Relaxed structures: amorphous Co80B15Si5

A learned potential made each cell by melting and quenching, and DFT then relaxed it at 0 K.

A cell of the glass, with its volume free (B15Co79Si5), relaxed in r2SCAN:
99
Lattice="9.9848 0 0 0 9.9848 0 0 0 9.9848" pbc="T T T"
Co 2.604 5.353 0.096
Co 2.655 8.031 0.087
Co 3.557 2.744 0.264
Co 6.36 8.369 0.319
Co 5.042 4.649 0.366
Si 0.652 9.264 0.392
Co 3.059 0.384 0.452
B 1.675 3.576 0.786
Co 5.604 0.642 0.895
Co 9.503 4.449 1.076
B 8.81 6.394 1.124
Co 0.807 6.812 1.062
B 0.18 2.591 1.347
Co 8.014 9.895 1.251
Co 5.816 2.815 1.608
Co 8.156 2.376 1.685
Co 7.291 4.964 1.742
Co 4.378 8.684 1.848
Co 3.025 6.673 2.001
Co 5.319 6.45 2.114
Co 3.676 4.188 2.247
Co 7.474 7.483 2.151
Co 1.961 2.121 2.252
B 6.352 9.237 2.27
Co 1.985 9.278 2.27
Co 1.413 4.839 2.389
Co 9.925 0.805 2.483
Co 9.718 8.276 2.49
Co 3.995 1.046 2.607
B 5.641 4.508 2.794
Co 9.194 5.8 3.093
Co 6.644 1.037 3.228
Co 9.759 3.314 3.264
Co 7.424 3.648 3.725
Co 1.498 7.055 3.694
Co 8.163 9.35 3.789
B 2.269 0.886 3.875
B 8.551 1.717 3.853
Co 5.119 2.775 3.861
B 2.705 5.287 3.891
Co 6.609 6.002 4.037
B 8.228 7.325 3.985
Co 5.754 8.554 4.075
Co 3.983 6.993 4.154
Co 3.225 9.085 4.153
Co 2.668 3.109 4.262
Co 4.547 4.814 4.521
Co 0.78 9.42 4.475
Co 0.777 4.875 4.714
Co 0.654 1.809 4.759
Co 4.658 0.738 4.864
Co 9.767 7.427 5.282
Si 6.751 2.008 5.414
Co 8.437 5.48 5.395
Co 8.777 0.582 5.651
Co 8.945 3.179 5.691
Co 7.384 7.754 5.712
Co 2.447 0.66 5.98
Co 2.76 5.449 6.021
Co 5.301 6.558 6.039
Co 2.112 7.767 5.981
Co 4.095 2.85 6.114
Co 6.442 4.156 6.054
Co 6.502 9.85 6.092
Co 4.319 8.663 6.313
Co 1.681 3.269 6.449
B 4.584 4.765 6.588
Co 0.39 5.361 6.925
B 7.075 6.107 6.869
Co 0.387 9.158 6.95
Co 4.695 0.817 7.197
Co 0.359 1.551 7.384
B 9.725 3.487 7.533
Co 8.778 7.028 7.544
Si 8.166 9.232 7.542
Co 7.805 2.026 7.567
Co 8.08 4.566 7.751
Co 3.565 6.882 7.912
Co 6.241 7.804 7.92
Si 2.486 9.274 7.917
B 2.003 5.547 8.075
Co 2.803 1.808 8.156
Co 3.544 4.211 8.161
Co 5.702 5.35 8.163
Co 5.491 2.831 8.252
Co 1.099 7.37 8.425
Co 6.537 0.344 8.705
Co 1.281 3.721 8.776
Co 4.495 9.12 9.005
Co 9.089 0.463 9.173
B 4.598 1.207 9.21
Co 9.716 5.649 9.194
Co 9.168 2.798 9.389
Co 7.11 3.692 9.699
Co 7.297 6.131 9.674
Co 8.789 8.01 9.816
Co 1.169 1.58 9.927
B 7.472 1.594 9.917
Si 4.716 6.863 9.852

A cell of the glass, with its volume free (B15Co81Si5), relaxed in r2SCAN:
101
Lattice="10.0408 0 0 0 10.0408 0 0 0 10.0408" pbc="T T T"
B 3.238 0.495 0.097
Co 1.846 4.032 0.338
Co 6.185 6.451 0.28
B 5.496 8.371 0.263
Co 1.333 9.701 0.304
Co 8.74 6.643 0.51
Co 4.342 4.848 0.571
B 0.733 5.914 0.56
Co 3.439 8.604 0.624
Co 5.184 0.326 0.825
Co 3.624 2.432 0.803
Co 7.32 4.461 0.778
Co 2.655 6.409 0.927
Co 9.626 4.188 0.983
Co 5.926 2.64 1.323
Co 0.805 1.807 1.45
Co 8.406 2.264 1.513
Co 0.655 7.765 1.537
Co 9.116 9.647 1.756
Co 6.832 8.362 1.927
B 7.242 6.385 2.045
Co 4.741 7.055 2.047
Co 2.885 0.541 2.091
B 4.338 3.636 2.268
B 1.109 9.781 2.293
Co 6.857 0.624 2.632
Co 5.826 4.988 2.564
Co 0.948 5.466 2.569
Si 4.698 9.2 2.682
Co 2.444 3.09 2.775
Co 8.327 4.804 2.89
Co 2.51 8.166 2.905
Co 8.961 7.083 3.012
Co 3.317 5.598 3.143
Co 4.674 1.613 3.205
Co 0.072 3.257 3.203
Co 6.842 2.871 3.383
Si 9.028 1.23 3.529
Co 0.296 8.957 3.832
Co 1.332 1.138 3.926
Si 7.989 8.967 3.932
Co 6.509 7.068 3.981
Co 4.439 3.839 4.234
B 5.005 5.729 4.469
Si 1.879 4.44 4.577
Co 4.07 7.529 4.597
Co 5.699 9.514 4.649
Co 3.328 9.939 4.551
Co 1.647 6.809 4.663
Co 6.878 4.806 4.781
Co 9.642 5.154 4.779
Co 8.445 3.006 5.012
Co 3.078 2.268 5.099
Co 7.52 0.802 5.341
Co 5.748 2.359 5.391
Co 9.571 7.437 5.427
Co 0.711 2.83 5.597
Co 9.801 0.67 5.803
Co 1.593 9.089 5.785
B 5.215 4.533 6.009
Co 3.384 5.365 6.019
Co 7.406 8.37 6.103
Co 5.743 6.478 6.251
Co 8.073 6.037 6.441
Co 4.41 0.745 6.498
Co 4.699 8.489 6.663
B 9.388 8.938 6.656
B 6.271 9.917 6.652
B 8.238 2.145 6.848
Co 0.91 5.749 6.774
Co 2.102 1.175 6.865
Co 6.867 3.891 7.001
Co 9.262 4.039 6.991
Co 2.73 7.361 6.975
Co 4.2 3.206 7.125
B 0.719 7.774 7.131
Co 1.893 3.571 7.546
Co 6.371 1.705 7.582
Co 8.144 0.112 7.732
Co 0.011 1.955 7.768
Co 0.555 9.637 8.087
Co 5.046 5.299 8.169
Co 6.558 7.499 8.236
Co 8.981 7.606 8.16
Co 2.956 9.452 8.291
Co 2.688 5.514 8.6
Co 5.579 9.624 8.571
Co 4.218 1.527 8.726
Co 7.624 5.393 8.673
Co 0.018 5.126 8.879
Co 4.174 7.357 8.912
Co 8.214 3.038 9.016
B 3.518 3.588 9.085
Co 1.276 7.441 9.136
Co 5.768 3.386 9.177
Co 1.842 1.771 9.257
B 0.169 2.876 9.626
Co 9.317 0.826 9.761
Si 7.007 1.189 9.824
B 9.611 8.681 9.888
Co 7.568 8.957 9.884

A cell of the glass, with its volume free (B15Co79Si5), relaxed in r2SCAN:
99
Lattice="9.9978 0 0 0 9.9978 0 0 0 9.9978" pbc="T T T"
Co 4.952 9.622 0.021
Co 8.683 3.437 0.216
Co 4.355 5.505 0.227
Co 2.93 0.919 0.351
Si 3.357 3.313 0.383
Co 5.71 7.523 0.387
Co 8.472 8.165 0.599
B 2.424 5.953 0.663
Co 3.21 7.842 0.885
Co 9.216 1.141 1.128
Co 0.969 4.544 1.148
Co 6.909 2.149 1.196
Co 8.89 5.608 1.431
Co 0.872 9.035 1.404
B 1.285 1.115 1.508
Co 6.823 9.791 1.572
Co 6.334 5.757 1.772
B 0.454 2.687 1.912
B 7.177 4.038 1.921
Co 4.777 1.163 1.959
Co 4.888 3.735 1.975
Co 2.62 2.411 2.412
Co 1.53 6.711 2.373
Co 4.882 8.703 2.42
Co 4.179 6.346 2.529
Co 7.13 7.722 2.507
Co 2.777 9.966 2.637
Co 8.692 3.129 2.744
Si 9.483 7.403 2.739
Co 2.627 4.672 2.814
Co 8.853 9.504 2.786
B 7.783 1.201 2.874
B 2.914 8.01 2.98
Si 0.19 4.799 3.333
Co 0.651 1.092 3.388
Co 6.265 2.442 3.537
Co 8.031 5.751 3.684
Si 5.905 4.789 3.791
Co 6.377 9.835 3.98
Co 1.14 8.72 4.089
Co 4.184 1.32 4.226
Co 5.694 7.047 4.333
B 8.114 2.135 4.389
Co 3.974 3.705 4.444
B 2.353 0.387 4.598
Co 2.716 6.582 4.554
Co 3.918 8.844 4.647
Co 8.178 8.086 4.664
Co 0.095 2.859 4.781
Co 8.766 0.356 4.915
Co 0.229 6.598 4.875
Co 1.656 4.56 5.055
Co 7.6 3.902 5.163
Co 2.383 2.355 5.598
B 5.202 0.296 5.668
Co 6.763 1.514 5.808
Co 0.801 0.662 5.891
Co 7.484 6.276 6.01
Co 5.513 4.947 6.054
Co 6.08 8.527 6.185
Co 4.163 6.904 6.315
Co 4.673 2.476 6.408
Co 9.455 4.822 6.37
Co 9.922 8.524 6.369
Co 3.373 0.393 6.513
Co 8.817 2.302 6.52
Co 2.251 8.325 6.488
B 6.463 3.295 6.719
Co 3.239 4.591 6.708
B 7.972 8.141 6.699
Co 1.371 6.053 6.942
Co 8.141 0.108 7.207
Co 0.957 3.21 7.35
Co 5.627 0.446 7.705
Co 7.479 4.687 7.789
Co 9.052 6.857 7.858
Co 1.528 0.836 8.023
Co 5.639 6.336 8.139
B 1.006 7.723 8.072
Si 4.523 8.458 8.059
Co 3.133 2.469 8.161
B 9.028 3.42 8.156
Co 4.955 4.019 8.244
Co 7.101 2.358 8.373
B 3.741 0.513 8.531
Co 3.065 6.749 8.545
Co 7.041 8.291 8.497
Co 9.369 1.502 8.708
Co 9.904 4.998 8.933
Co 9.728 9.113 8.902
Co 2.226 4.664 8.961
Co 2.299 8.951 9.059
Co 7.407 0.328 9.487
Co 7.595 6.188 9.634
Co 5.115 1.951 9.653
B 0.889 0.471 9.911
Co 1.114 2.572 9.911
Co 6.378 4.201 9.97
Co 0.745 6.999 9.98

A cell of the glass, with its volume free (B15Co81Si5), relaxed in r2SCAN:
101
Lattice="10.054 0 0 0 10.054 0 0 0 10.054" pbc="T T T"
Co 6.231 3.394 0
Co 7.265 7.949 0.143
Co 6.676 0.073 0.158
Co 9.168 6.361 0.212
B 5.263 8.481 0.273
Co 4.015 0.014 0.432
Co 0.032 2.065 0.522
Co 2.07 3.9 0.534
Co 4.419 4.969 0.627
Co 1.637 6.221 0.827
Si 2.279 1.533 0.916
Co 0.419 8.18 0.982
Co 8.802 9.94 1.118
Co 3.732 7.445 1.17
Co 9.988 4.325 1.32
Co 7.839 2.431 1.421
Co 5.463 1.715 1.52
Si 7.804 5.007 1.542
Co 6 6.567 1.67
B 0.613 0.487 1.814
Co 2.326 9.399 1.937
Co 5.738 8.949 2.13
B 7.053 0.596 2.153
Co 3.667 3.406 2.168
Co 8.127 7.7 2.214
Co 6.024 3.953 2.561
Co 1.058 2.701 2.669
Co 3.656 1.271 2.838
Co 1.989 4.913 2.807
Co 9.913 6.131 2.877
Co 4.331 5.606 2.993
B 4.436 7.578 3.021
Co 9.161 1.294 3.083
Co 2.182 7.331 3.095
Co 0.12 8.958 3.144
Co 8.678 3.692 3.338
B 5.55 0.412 3.361
Co 6.758 1.954 3.71
Co 7.35 5.763 3.688
Co 7.746 9.581 3.715
Co 1.64 0.765 3.882
Co 3.936 9.251 3.922
B 0.483 4.254 3.982
Co 6.006 7.784 4.33
Co 8.728 7.526 4.413
Co 4.615 3.386 4.481
B 3.22 5.002 4.485
B 0.644 7.38 4.464
Co 2.283 3.112 4.708
Co 3.6 7.033 4.931
Co 9.962 2.534 5.075
Co 5.43 5.482 5.135
Co 1.402 5.668 5.118
Si 9.847 0.105 5.178
Co 3.764 1.169 5.172
Co 7.129 3.742 5.213
Co 1.776 8.848 5.172
Co 5.919 0.051 5.33
Co 9.14 5.076 5.435
Co 7.892 1.454 5.74
B 5.637 2.1 5.711
Co 7.35 6.671 5.93
Co 8.085 9.019 6.083
Co 1.783 1.175 6.352
B 5.293 3.891 6.408
Co 9.997 7.394 6.449
Co 3.863 9.099 6.412
Co 3.343 4.921 6.499
B 6.07 8.46 6.475
Co 1.235 3.59 6.801
Co 2.425 7.186 6.948
B 5.04 0.865 7
Co 4.944 6.864 6.978
Co 3.789 2.605 7.141
Co 8.773 3.355 7.094
B 1.034 5.697 7.14
Co 6.908 4.964 7.325
Co 9.705 0.999 7.409
Si 1.243 9.193 7.444
Co 6.505 2.627 7.458
Co 7.079 0.16 7.679
Si 8.948 5.873 7.911
Co 7.244 7.595 7.974
Co 3.239 0.487 8.252
B 2.756 3.892 8.444
Co 4.85 4.484 8.378
Co 5.207 9.027 8.386
B 9.891 2.663 8.615
Co 1.706 2.197 8.689
Co 9.025 8.984 8.743
Co 0.767 7.232 8.793
Co 0.638 4.641 8.876
Co 2.878 5.885 8.869
Co 5.416 1.386 8.954
Co 8.14 1.585 9.17
Co 2.892 8.327 9.172
Co 5.028 6.812 9.271
Co 8.477 3.915 9.467
Co 6.914 5.629 9.556
Co 1.024 9.984 9.643
Co 3.877 2.695 9.802
